Relaxed structures: BaYB12

One point defect at a time was put into BaYB12: B vacancy (site 1 of 3); Y interstitial. The perfect cell has 28 atoms. Its lattice was held, and the atoms relaxed.

BaYB12 (P4/mmm), relaxed in r2SCAN (our DFT code):
{"group": "P4/mmm", "cell": {"a": 4.171, "c": 8.351}, "sites": [["B", "2h", 0.5, 0.5, 0.1047], ["B", "2h", 0.5, 0.5, 0.4024], ["B", "8t", 0.2015, 0.5, 0.2564], ["Ba", "1a", 0, 0, 0], ["Y", "1b", 0, 0, 0.5]]}

BaYB12 (P4/mmm), relaxed in PBEsol (our DFT code):
{"group": "P4/mmm", "cell": {"a": 4.151, "c": 8.31}, "sites": [["B", "2h", 0.5, 0.5, 0.104], ["B", "2h", 0.5, 0.5, 0.4023], ["B", "8t", 0.201, 0.5, 0.256], ["Ba", "1a", 0, 0, 0], ["Y", "1b", 0, 0, 0.5]]}

BaYB12 (P4/mmm), relaxed in optPBE-vdW (VASP):
{"group": "P4/mmm", "cell": {"a": 4.184, "c": 8.378}, "sites": [["B", "2h", 0.5, 0.5, 0.1042], ["B", "2h", 0.5, 0.5, 0.4026], ["B", "8t", 0.2009, 0.5, 0.2563], ["Ba", "1a", 0, 0, 0], ["Y", "1b", 0, 0, 0.5]]}

BaYB12 (P4/mmm), relaxed in r2SCAN+rVV10+SOC (our DFT code):
{"group": "P4/mmm", "cell": {"a": 4.165, "c": 8.339}, "sites": [["B", "2h", 0.5, 0.5, 0.1045], ["B", "2h", 0.5, 0.5, 0.4024], ["B", "8t", 0.2013, 0.5, 0.2563], ["Ba", "1a", 0, 0, 0], ["Y", "1b", 0, 0, 0.5]]}

A neutral B vacancy (site 1 of 3) in BaYB12 (P4/mmm), 28-atom cell, relaxed in r2SCAN (our DFT code):
{"group": "I4mm", "cell": {"a": 5.898, "c": 16.702}, "sites": [["B", "2a", 0, 0, 0.206], ["B", "2a", 0, 0, 0.3022], ["B", "2a", 0, 0, 0.4494], ["B", "2a", 0, 0, 0.5534], ["B", "2a", 0, 0, 0.7008], ["B", "2a", 0, 0, 0.7981], ["B", "2a", 0, 0, 0.9393], ["B", "8c", 0.1485, 0.1485, 0.3733], ["B", "8c", 0.1492, 0.1492, 0.1342], ["B", "8c", 0.1505, 0.1505, 0.6292], ["B", "8c", 0.1509, 0.1509, 0.8694], ["Ba", "4b", 0, 0.5, 0.0011], ["Y", "4b", 0, 0.5, 0.2361]]}

A neutral B vacancy (site 1 of 3) in BaYB12 (P4/mmm), 28-atom cell, relaxed in PBEsol (our DFT code):
{"group": "I4mm", "cell": {"a": 5.871, "c": 16.62}, "sites": [["B", "2a", 0, 0, 0.2051], ["B", "2a", 0, 0, 0.3019], ["B", "2a", 0, 0, 0.4495], ["B", "2a", 0, 0, 0.5529], ["B", "2a", 0, 0, 0.7011], ["B", "2a", 0, 0, 0.7988], ["B", "2a", 0, 0, 0.9412], ["B", "8c", 0.1488, 0.1488, 0.3735], ["B", "8c", 0.1496, 0.1496, 0.1334], ["B", "8c", 0.1506, 0.1506, 0.6287], ["B", "8c", 0.151, 0.151, 0.8704], ["Ba", "4b", 0, 0.5, 0.0009], ["Y", "4b", 0, 0.5, 0.2356]]}

A neutral B vacancy (site 1 of 3) in BaYB12 (P4/mmm), 28-atom cell, relaxed in optPBE-vdW (VASP):
{"group": "I4mm", "cell": {"a": 5.918, "c": 16.756}, "sites": [["B", "2a", 0, 0, 0.2059], ["B", "2a", 0, 0, 0.302], ["B", "2a", 0, 0, 0.4495], ["B", "2a", 0, 0, 0.553], ["B", "2a", 0, 0, 0.7009], ["B", "2a", 0, 0, 0.7979], ["B", "2a", 0, 0, 0.9402], ["B", "8c", 0.1489, 0.1489, 0.3732], ["B", "8c", 0.1496, 0.1496, 0.1342], ["B", "8c", 0.1507, 0.1507, 0.629], ["B", "8c", 0.1509, 0.1509, 0.8695], ["Ba", "4b", 0, 0.5, 0.0011], ["Y", "4b", 0, 0.5, 0.2366]]}

A neutral B vacancy (site 1 of 3) in BaYB12 (P4/mmm), 28-atom cell, relaxed in r2SCAN+rVV10+SOC (our DFT code):
{"group": "I4mm", "cell": {"a": 5.89, "c": 16.678}, "sites": [["B", "2a", 0, 0, 0.2057], ["B", "2a", 0, 0, 0.302], ["B", "2a", 0, 0, 0.4493], ["B", "2a", 0, 0, 0.5533], ["B", "2a", 0, 0, 0.7008], ["B", "2a", 0, 0, 0.7981], ["B", "2a", 0, 0, 0.9398], ["B", "8c", 0.1486, 0.1486, 0.3732], ["B", "8c", 0.1493, 0.1493, 0.134], ["B", "8c", 0.1506, 0.1506, 0.6291], ["B", "8c", 0.1509, 0.1509, 0.8696], ["Ba", "4b", 0, 0.5, 0.0011], ["Y", "4b", 0, 0.5, 0.2366]]}

A neutral Y interstitial in BaYB12 (P4/mmm), 28-atom cell, relaxed in r2SCAN (our DFT code):
{"group": "I4/mmm", "cell": {"a": 5.898, "c": 16.702}, "sites": [["B", "8g", 0, 0.5, 0.0499], ["B", "8g", 0, 0.5, 0.2007], ["B", "32o", 0.1455, 0.3489, 0.3733], ["Ba", "4e", 0, 0, 0.2572], ["Y", "2b", 0, 0, 0.5], ["Y", "4e", 0, 0, 0.0702]]}

A neutral Y interstitial in BaYB12 (P4/mmm), 28-atom cell, relaxed in PBEsol (our DFT code):
{"group": "I4/mmm", "cell": {"a": 5.871, "c": 16.62}, "sites": [["B", "8g", 0, 0.5, 0.0499], ["B", "8g", 0, 0.5, 0.2009], ["B", "32o", 0.1458, 0.3487, 0.3732], ["Ba", "4e", 0, 0, 0.2573], ["Y", "2b", 0, 0, 0.5], ["Y", "4e", 0, 0, 0.0704]]}

A neutral Y interstitial in BaYB12 (P4/mmm), 28-atom cell, relaxed in optPBE-vdW (VASP):
{"group": "I4/mmm", "cell": {"a": 5.918, "c": 16.756}, "sites": [["B", "8g", 0, 0.5, 0.0498], ["B", "8g", 0, 0.5, 0.2009], ["B", "32o", 0.1455, 0.3483, 0.3733], ["Ba", "4e", 0, 0, 0.2574], ["Y", "2b", 0, 0, 0.5], ["Y", "4e", 0, 0, 0.0704]]}

A neutral Y interstitial in BaYB12 (P4/mmm), 28-atom cell, relaxed in r2SCAN+rVV10+SOC (our DFT code):
{"group": "I4/mmm", "cell": {"a": 5.89, "c": 16.678}, "sites": [["B", "8g", 0, 0.5, 0.0498], ["B", "8g", 0, 0.5, 0.2008], ["B", "32o", 0.1455, 0.3487, 0.3733], ["Ba", "4e", 0, 0, 0.2571], ["Y", "2b", 0, 0, 0.5], ["Y", "4e", 0, 0, 0.0702]]}
